Relaxed surfaces of Mg3CdS4 (P-43m)

Miller indices refer to the conventional cell with roughly a = 5.8 Å. A slab's termination, or an adsorbate's site, needn't be the most stable one. Unless it was free, the lattice is the bulk crystal's, which may come from another functional.

A (210) slab (8 Cd, 24 Mg and 32 S atoms), relaxed in r2SCAN with the first 24 atoms held:
64
Lattice="11.4276 0 0 0 12.7765 0 0 0 24.6012" pbc="T T F"
S 1.467 7.01 10.436
S 7.181 7.01 10.436
Cd 0 2.555 11.023
Cd 5.714 2.555 11.023
Mg 2.857 8.944 11.023
Mg 8.571 8.944 11.023
S 1.467 10.877 11.61
S 7.181 10.877 11.61
S 4.247 4.523 11.679
S 9.961 4.523 11.679
Mg 2.857 0 12.301
Mg 8.571 0 12.301
Mg 0 6.388 12.301
Mg 5.714 6.388 12.301
S 4.247 8.253 12.922
S 9.961 8.253 12.922
S 1.467 1.899 12.991
S 7.181 1.899 12.991
Mg 2.857 3.833 13.578
Mg 8.571 3.833 13.578
Cd 0 10.221 13.578
Cd 5.714 10.221 13.578
S 1.467 5.767 14.165
S 7.181 5.767 14.165
S 3.56 5.784 7.629
Mg 3.957 11.4 7.614
Mg 1.105 5.264 7.734
S 10.211 5.74 7.723
S 1.721 12.214 7.726
S 6.267 12.282 7.665
Mg 7.869 1.059 8.699
Mg 2.679 1.274 8.818
Cd 5.233 7.212 8.789
Cd 10.935 7.756 8.893
S 7.077 3.269 9.013
S 1.473 3.277 9.093
S 4.284 9.536 9.13
S 9.844 9.849 9.158
Mg 8.656 5.005 9.598
Mg 0.099 11.54 9.596
Mg 2.938 5.084 9.845
Mg 5.753 11.384 9.82
S 9.872 0.608 10.203
S 4.27 0.547 10.464
S 9.984 12.229 14.137
S 4.158 12.169 14.399
Mg 0.039 1.393 14.781
Mg 8.652 7.693 14.756
Mg 5.813 1.236 15.005
Mg 2.942 7.772 15.003
S 4.13 2.928 15.443
S 9.998 3.24 15.471
S 7.187 9.499 15.509
S 1.363 9.507 15.588
Cd 5.222 5.02 15.708
Cd 10.947 5.564 15.812
Mg 8.393 11.503 15.783
Mg 2.155 11.718 15.903
S 0.553 0.494 16.937
S 7.435 0.562 16.875
S 4.497 7.036 16.879
Mg 6.819 7.512 16.868
Mg 9.671 1.377 16.987
S 9.274 6.992 16.972

A (210) slab with CO added as an adsorbate (1 C, 8 Cd, 24 Mg, 1 O and 32 S atoms), relaxed in r2SCAN with the first 34 atoms held:
66
Lattice="11.4276 0 0 0 12.7765 0 0 0 24.6012" pbc="T T F"
S 3.56 5.784 6.379
Mg 3.957 11.4 6.364
S 6.267 12.282 6.415
Mg 1.105 5.264 6.484
S 10.211 5.74 6.473
S 1.721 12.214 6.476
Mg 7.869 1.059 7.449
Cd 5.233 7.212 7.539
Mg 2.679 1.274 7.568
Cd 10.935 7.756 7.643
S 1.473 3.277 7.843
S 7.077 3.269 7.763
S 4.284 9.536 7.88
S 9.844 9.849 7.908
Mg 8.656 5.005 8.348
Mg 0.099 11.54 8.346
Mg 2.938 5.084 8.595
Mg 5.753 11.384 8.57
S 9.872 0.608 8.953
S 4.27 0.547 9.214
S 1.467 7.01 9.186
S 7.181 7.01 9.186
Cd 0 2.555 9.773
Cd 5.714 2.555 9.773
Mg 2.857 8.944 9.773
Mg 8.571 8.944 9.773
S 4.247 4.523 10.429
S 9.961 4.523 10.429
S 1.467 10.877 10.36
S 7.181 10.877 10.36
Mg 2.857 0 11.051
Mg 8.571 0 11.051
Mg 0 6.388 11.051
Mg 5.714 6.388 11.051
S 10.091 8.304 11.544
S 1.524 1.934 11.641
S 4.187 8.212 11.697
S 7.129 1.838 11.795
Mg 8.461 3.82 12.282
Cd 5.522 10.285 12.287
Mg 2.847 3.837 12.399
Cd 0.166 10.187 12.415
S 10.041 12.2 12.856
S 7.104 5.797 12.982
S 1.436 5.835 13.072
S 4.094 12.217 13.172
Mg 8.692 7.749 13.337
Mg 0.058 1.393 13.432
Mg 5.834 1.187 13.824
Mg 2.933 7.78 13.827
S 9.975 3.235 14.12
S 7.165 9.511 14.07
S 4.118 2.879 14.238
S 1.401 9.543 14.482
Cd 5.094 5.003 14.569
Cd 10.867 5.55 14.593
Mg 8.558 11.367 14.607
Mg 2.155 11.779 14.702
Mg 6.813 7.481 15.355
S 7.461 0.459 15.609
S 0.556 0.573 15.648
Mg 9.641 1.381 15.623
S 9.289 7.134 15.607
S 4.495 7.069 15.677
C 9.94 10.556 16.324
O 10.428 10.255 17.289

A (210) slab with CO added as an adsorbate (1 C, 8 Cd, 24 Mg, 1 O and 32 S atoms), relaxed in r2SCAN with the first 34 atoms held:
66
Lattice="11.4276 0 0 0 12.7765 0 0 0 24.6012" pbc="T T F"
S 3.56 5.784 6.379
Mg 3.957 11.4 6.364
S 6.267 12.282 6.415
Mg 1.105 5.264 6.484
S 10.211 5.74 6.473
S 1.721 12.214 6.476
Mg 7.869 1.059 7.449
Cd 5.233 7.212 7.539
Mg 2.679 1.274 7.568
Cd 10.935 7.756 7.643
S 1.473 3.277 7.843
S 7.077 3.269 7.763
S 4.284 9.536 7.88
S 9.844 9.849 7.908
Mg 8.656 5.005 8.348
Mg 0.099 11.54 8.346
Mg 2.938 5.084 8.595
Mg 5.753 11.384 8.57
S 9.872 0.608 8.953
S 4.27 0.547 9.214
S 1.467 7.01 9.186
S 7.181 7.01 9.186
Cd 0 2.555 9.773
Cd 5.714 2.555 9.773
Mg 2.857 8.944 9.773
Mg 8.571 8.944 9.773
S 4.247 4.523 10.429
S 9.961 4.523 10.429
S 1.467 10.877 10.36
S 7.181 10.877 10.36
Mg 2.857 0 11.051
Mg 8.571 0 11.051
Mg 0 6.388 11.051
Mg 5.714 6.388 11.051
S 10.076 8.294 11.558
S 1.511 1.929 11.657
S 4.19 8.21 11.7
S 7.125 1.831 11.798
Mg 8.472 3.806 12.279
Cd 5.512 10.284 12.285
Mg 2.836 3.842 12.405
Cd 0.185 10.149 12.422
S 10.059 12.18 12.833
S 7.134 5.794 12.946
S 1.43 5.843 13.075
S 4.103 12.227 13.171
Mg 8.687 7.75 13.37
Mg 0.031 1.395 13.455
Mg 5.798 1.237 13.825
Mg 2.948 7.775 13.84
S 9.957 3.229 14.142
S 7.169 9.533 14.091
S 4.114 2.935 14.26
Mg 8.403 11.517 14.44
Cd 5.179 5.038 14.526
S 1.424 9.534 14.485
Cd 10.85 5.546 14.58
Mg 2.162 11.772 14.703
Mg 6.83 7.559 15.466
S 7.443 0.531 15.607
S 0.584 0.576 15.646
S 9.276 7.116 15.636
S 4.521 7.072 15.686
Mg 9.655 1.445 15.772
C 10.346 2.174 17.85
O 10.838 2.458 18.817

A (210) slab (6 Cd, 18 Mg and 24 S atoms), relaxed in RPBE with the first 20 atoms held:
48
Lattice="11.6313 0 0 0 13.0042 0 0 0 22.1825" pbc="T T F"
Mg 2.908 5.202 9.791
Mg 8.723 5.202 9.791
Mg 0 11.704 9.791
Mg 5.816 11.704 9.791
S 4.321 0.595 10.423
S 10.136 0.595 10.423
S 1.495 7.134 10.496
S 7.31 7.134 10.496
Cd 0 2.601 11.091
Cd 5.816 2.601 11.091
Mg 2.908 9.103 11.091
Mg 8.723 9.103 11.091
S 1.495 11.072 11.687
S 7.31 11.072 11.687
S 4.321 4.606 11.76
S 10.136 4.606 11.76
Mg 2.908 0 12.392
Mg 8.723 0 12.392
Mg 0 6.502 12.392
Mg 5.816 6.502 12.392
S 3.571 5.952 7.581
S 6.417 12.538 7.623
Mg 1.037 5.397 7.668
S 10.324 5.9 7.744
Mg 3.966 11.73 7.656
S 1.659 12.433 7.79
Mg 8.042 1.037 8.794
Cd 5.26 7.424 8.806
Mg 2.557 1.311 8.903
Cd 11.134 7.913 8.911
S 1.408 3.388 9.037
S 7.308 3.293 9.148
S 4.324 9.797 9.16
S 9.991 10.019 9.202
S 1.492 1.909 13.035
S 4.175 8.187 12.981
S 10.14 8.409 13.022
S 7.223 1.813 13.145
Mg 8.372 3.891 13.28
Cd 5.319 10.292 13.271
Mg 2.227 4.164 13.389
Cd 11.076 10.782 13.376
S 7.475 5.773 14.393
S 4.508 12.306 14.438
Mg 9.782 6.475 14.526
Mg 6.853 12.809 14.515
S 0.601 5.668 14.559
S 9.387 12.254 14.601

A (210) slab (6 Cd, 18 Mg and 24 S atoms), relaxed in RPBE with the first 26 atoms held:
48
Lattice="11.6313 0 0 0 13.0042 0 0 0 22.1825" pbc="T T F"
S 3.571 5.952 6.331
Mg 1.037 5.397 6.418
Mg 3.966 11.73 6.406
S 6.417 12.538 6.373
S 10.324 5.9 6.494
S 1.659 12.433 6.54
Mg 8.042 1.037 7.544
Cd 5.26 7.424 7.556
Mg 2.557 1.311 7.653
Cd 11.134 7.913 7.661
S 1.408 3.388 7.787
S 7.308 3.293 7.898
S 4.324 9.797 7.91
S 9.991 10.019 7.952
Mg 2.908 5.202 8.541
Mg 8.723 5.202 8.541
Mg 0 11.704 8.541
Mg 5.816 11.704 8.541
S 4.321 0.595 9.173
S 10.136 0.595 9.173
S 1.495 7.134 9.246
S 7.31 7.134 9.246
Cd 0 2.601 9.841
Cd 5.816 2.601 9.841
Mg 2.908 9.103 9.841
Mg 8.723 9.103 9.841
S 10.166 4.679 10.476
S 7.246 11.105 10.494
S 4.233 4.616 10.643
S 1.46 11.128 10.606
Mg 8.867 0.007 11.081
Mg 0.12 6.646 11.119
Mg 3.018 0.105 11.34
Mg 5.945 6.432 11.327
S 4.215 8.14 11.704
S 7.293 1.788 11.821
S 1.447 1.928 11.835
S 10.129 8.419 11.769
Mg 8.439 3.852 11.985
Cd 5.205 10.289 12.091
Mg 2.2 4.172 12.19
Cd 11.087 10.77 12.206
Mg 6.926 12.73 13.11
S 7.534 5.683 13.195
Mg 9.834 6.428 13.201
S 0.637 5.744 13.293
S 4.555 12.343 13.273
S 9.432 12.293 13.337

A (210) slab with H added as an adsorbate (6 Cd, 1 H, 18 Mg and 24 S atoms, net moment 1 μB), relaxed in RPBE with the first 26 atoms held:
49
Lattice="11.6313 0 0 0 13.0042 0 0 0 22.1825" pbc="T T F"
S 3.571 5.952 6.331
Mg 1.037 5.397 6.418
Mg 3.966 11.73 6.406
S 6.417 12.538 6.373
S 10.324 5.9 6.494
S 1.659 12.433 6.54
Mg 8.042 1.037 7.544
Cd 5.26 7.424 7.556
Mg 2.557 1.311 7.653
Cd 11.134 7.913 7.661
S 1.408 3.388 7.787
S 7.308 3.293 7.898
S 4.324 9.797 7.91
S 9.991 10.019 7.952
Mg 2.908 5.202 8.541
Mg 8.723 5.202 8.541
Mg 0 11.704 8.541
Mg 5.816 11.704 8.541
S 4.321 0.595 9.173
S 10.136 0.595 9.173
S 1.495 7.134 9.246
S 7.31 7.134 9.246
Cd 0 2.601 9.841
Cd 5.816 2.601 9.841
Mg 2.908 9.103 9.841
Mg 8.723 9.103 9.841
S 1.524 11.104 10.406
S 10.086 4.645 10.536
S 7.298 11.169 10.493
S 4.241 4.629 10.655
Mg 0.099 6.64 11.099
Mg 2.772 0.118 11.238
Mg 8.97 12.898 11.163
Mg 5.891 6.512 11.393
S 4.344 8.408 11.691
S 10.109 8.395 11.791
S 7.251 1.59 11.887
S 1.345 1.98 11.87
Mg 8.256 3.764 11.929
Mg 5.971 12.472 12.058
Mg 2.202 4.2 12.19
Cd 0.135 10.277 12.504
H 11.118 0.195 13.131
Mg 9.781 6.295 13.076
Cd 3.115 10.043 13.129
S 7.457 5.612 13.185
S 10.188 12.214 13.245
S 0.643 5.757 13.272
S 3.974 12.427 13.287

A (310) slab (6 Cd, 18 Mg and 24 S atoms), relaxed in r2SCAN with the first 24 atoms held:
48
Lattice="5.7138 0 0 0 18.0687 0 0 0 27.9315" pbc="T T F"
Cd 0 1.807 11.707
Mg 0 10.841 11.707
S 1.467 15.383 11.658
S 1.467 6.3 11.756
S 4.247 3.662 12.635
Mg 2.857 8.131 12.611
S 4.247 12.599 12.586
Mg 2.857 17.165 12.611
Mg 0 5.421 13.514
S 1.467 9.962 13.465
Cd 0 14.455 13.514
S 1.467 0.879 13.563
Mg 2.857 2.71 14.417
S 4.247 7.179 14.393
Mg 2.857 11.745 14.417
S 4.247 16.311 14.442
Mg 0 0 15.321
S 1.467 4.542 15.272
Cd 0 9.034 15.321
S 1.467 13.527 15.37
S 4.247 1.758 16.2
Mg 2.857 6.324 16.224
S 4.247 10.89 16.249
Mg 2.857 15.358 16.224
S 1.126 17.276 8.088
Mg 2.74 15.693 8.332
S 4.356 14.288 9.056
Mg 2.35 0.822 9.375
S 1.296 2.846 9.773
Mg 2.824 10.192 9.922
S 1.283 11.861 9.871
Mg 5.606 16.176 9.943
S 4.163 18.008 10.713
Mg 2.83 13.492 10.821
S 4.434 8.93 10.88
Mg 2.544 4.366 11.112
Cd 5.359 3.803 16.795
S 1.632 17.325 17.047
Mg 5.686 12.688 17.119
S 1.421 8.13 17.246
Cd 5.709 15.947 17.934
Mg 2.777 10.027 18.023
S 4.063 5.408 18.131
S 4.086 14.283 18.084
Mg 5.276 7.335 18.566
S 1.555 11.969 18.894
Cd 5.628 10.552 19.716
S 3.993 8.903 19.894

A (100) slab (3 Cd, 9 Mg and 12 S atoms), relaxed in r2SCAN:
24
Lattice="5.7138 0 0 0 5.7138 0 0 0 31.5215" pbc="T T F"
Mg 2.857 0 8.163
S 4.379 1.629 8.563
S 1.334 4.085 8.563
Cd 0 0 10.026
Mg 2.857 2.857 10.059
S 1.479 1.444 11.515
S 4.235 4.269 11.515
Mg 2.857 0 12.928
Mg 0 2.857 12.88
S 4.255 1.476 14.294
S 1.458 4.237 14.294
Cd 0 0 15.761
Mg 2.857 2.857 15.761
S 1.476 1.458 17.227
S 4.237 4.255 17.227
Mg 2.857 0 18.641
Mg 0 2.857 18.593
S 4.269 1.479 20.006
S 1.444 4.235 20.006
Cd 0 0 21.496
Mg 2.857 2.857 21.463
S 1.629 1.334 22.958
S 4.085 4.379 22.958
Mg 0 2.857 23.359

A (110) slab (5 Cd, 15 Mg and 20 S atoms), relaxed in r2SCAN with the first 16 atoms held:
40
Lattice="5.7138 0 0 0 8.0806 0 0 0 32.6157" pbc="T T F"
S 1.467 4.04 13.196
S 1.467 0 13.305
Mg 2.857 2.02 13.25
Mg 2.857 6.06 13.25
Mg 0 0 15.271
S 4.247 1.966 15.271
Cd 0 4.04 15.271
S 4.247 6.115 15.271
S 1.467 0 17.236
Mg 2.857 2.02 17.291
S 1.467 4.04 17.345
Mg 2.857 6.06 17.291
Cd 0 0 19.311
S 4.247 2.075 19.311
Mg 0 4.04 19.311
S 4.247 6.006 19.311
S 4.151 1.959 7.103
S 4.151 6.121 7.103
Mg 5.388 0 7.557
Cd 5.331 4.04 7.592
Mg 2.843 2.02 9.142
Mg 2.843 6.061 9.142
S 1.455 0 9.171
S 1.461 4.04 9.284
S 4.224 2.076 11.21
S 4.224 6.005 11.21
Cd 5.693 0 11.258
Mg 5.702 4.04 11.253
Mg 2.839 2.025 21.306
S 1.436 4.04 21.304
Mg 2.839 6.056 21.306
S 1.443 0 21.409
S 4.236 1.977 23.33
S 4.236 6.104 23.33
Mg 5.688 0 23.415
Cd 0.016 4.04 23.465
Mg 2.508 2.002 25.009
Mg 2.508 6.079 25.009
S 1.323 0 25.425
S 1.433 4.04 25.547
